Relaxed surfaces of W3GaSi5 (C2)

Miller indices refer to the conventional cell with roughly a = 4.7 Å, b = 8.1 Å, c = 6.6 Å, beta = 89.8°. A slab's termination, or an adsorbate's site, needn't be the most stable one. Unless it was free, the lattice is the bulk crystal's, which may come from another functional.

A (001) slab (2 Ga, 10 Si and 6 W atoms), relaxed in r2SCAN with the first 6 atoms held:
18
Lattice="4.6534 0 0 -2.3196 4.0341 0 0 0 25.6481" pbc="T T F"
Si 3.454 0.621 11.745
W 1.114 1.975 11.745
Ga -1.223 3.326 11.745
Si 1.063 0.597 13.929
Si 1.15 3.316 13.903
W 3.435 1.934 13.966
Si 1.182 0.633 7.307
Si 1.068 3.356 7.29
W 3.457 1.992 7.572
Si 2.252 2.743 9.545
Si -0.011 1.244 9.569
W -0.02 4.021 9.553
W -0.045 3.967 16.03
Si -0.077 1.196 16.119
Si 2.302 2.708 16.115
W 1.114 1.933 18.085
Si 3.367 0.568 18.311
Ga -1.193 3.273 18.49

A (201) slab (5 Ga, 25 Si and 15 W atoms), relaxed in r2SCAN:
45
Lattice="8.0026 0 0 -3.9478 6.9611 0 0 0 24.3598" pbc="T T F"
Si -1.771 4.894 7.404
Ga -0.596 2.085 7.479
Si 4.84 2.453 7.46
W 3.554 0.229 7.682
Si 2.069 6.426 7.733
W 0.631 4.338 7.897
Si 1.075 0.07 8.022
Si 2.432 2.502 8.003
W 3.855 4.686 8.203
Si 4.944 1.034 9.564
W -1.79 3.351 9.661
Si -0.435 5.611 9.721
W 7.378 0.41 9.921
Si 0.71 2.714 9.897
Ga 2.026 5.018 10.009
W 2.466 0.867 10.316
Si 3.734 3.152 10.259
Si -2.872 5.543 10.355
Si 6.212 1.74 11.847
Si -0.388 4.105 11.771
W 0.901 6.456 11.866
Ga 0.666 1.144 12.18
W 2.017 3.463 12.18
Si 3.393 5.825 12.18
W 5.171 3.969 12.494
Si -1.551 6.262 12.512
Si 3.762 1.687 12.589
Si 6.238 0.236 14.005
W -0.462 2.573 14.043
Si 0.9 4.803 14.101
Ga 3.365 4.237 14.351
W -3.283 6.62 14.438
Si 2.01 1.957 14.463
Si 5.095 2.389 14.639
W 3.798 0.096 14.698
Si -1.54 4.811 14.796
W 2.174 5.665 16.157
Si -0.47 0.97 16.338
Si 0.976 3.35 16.357
W 3.463 2.689 16.462
Si 4.569 4.969 16.627
W -1.554 3.204 16.678
Ga 2.108 0.51 16.881
Si -0.254 5.421 16.9
Si 5.131 0.874 16.956

A (20-1) slab (5 Ga, 25 Si and 15 W atoms), relaxed in r2SCAN:
45
Lattice="8.0559 0 0 4.028 6.9575 0 0 0 24.278" pbc="T T F"
Si 4.596 3.201 7.427
Si 7.421 3.282 7.368
Ga 2.65 0.702 7.455
Si 5.601 0.921 7.646
W 2.009 3.301 7.635
W 8.101 0.899 7.852
Si 3.464 5.342 7.956
Si 8.682 5.304 8.042
W 6.03 5.206 8.215
Si 3.394 2.44 9.517
W 6.054 2.515 9.636
Si 8.708 2.43 9.659
Si 1.352 0.016 9.928
W 8.111 6.944 9.874
Ga 10.789 6.925 9.888
Si 4.64 4.558 10.239
Si 7.436 4.504 10.338
W 10.074 4.446 10.359
Si 7.432 1.654 11.745
Si 4.683 1.615 11.778
W 2.023 1.689 11.773
W 4.055 6.156 12.139
Ga 6.765 6.156 12.139
Si 9.408 6.156 12.139
Si 3.404 3.7 12.533
W 6.051 3.665 12.505
Si 8.711 3.739 12.5
Si 3.408 0.85 13.94
W 6.046 0.908 13.919
Si 0.612 0.796 14.039
Si 5.38 5.338 14.35
W 8.111 5.368 14.404
Ga 10.789 5.387 14.39
W 2.026 2.839 14.642
Si 4.68 2.924 14.619
Si 7.422 2.914 14.761
W 2.002 0.148 16.063
Si 4.654 0.05 16.236
Si 7.492 0.012 16.322
W 4.073 4.455 16.426
W 6.037 2.054 16.643
Si 9.629 4.433 16.632
Ga 6.678 4.652 16.823
Si 3.393 2.072 16.91
Si 8.624 2.153 16.851

A (111) slab (3 Ga, 15 Si and 9 W atoms), relaxed in r2SCAN with the first 11 atoms held:
27
Lattice="4.6534 0 0 2.3021 7.6494 0 0 0 25.0978" pbc="T T F"
Ga 1.205 2.438 10.815
Si 3.542 7.544 10.837
Si 4.667 5.348 11.445
Si 3.486 0.601 11.946
W 3.522 3.141 11.97
W 2.329 6.074 12.516
Si 1.182 3.846 13.126
W 1.201 1.266 13.16
Si 4.687 6.724 13.655
Si 3.573 1.994 14.283
Ga 3.539 4.537 14.261
Ga 3.494 0.88 7.301
Si 2.26 3.235 8.049
Si 3.657 6.145 8.456
W 1.153 0.943 8.59
W 4.627 3.969 9.103
Si 3.495 1.758 9.681
W 5.826 6.829 9.772
Si 2.361 4.651 10.111
Si 2.354 7.451 14.964
Si 1.163 2.679 15.341
W 5.853 5.271 15.383
W 2.354 0.505 15.945
Si 3.599 5.926 16.547
W 3.555 3.404 16.555
Si 4.668 1.112 17.081
Si 1.223 3.447 17.61
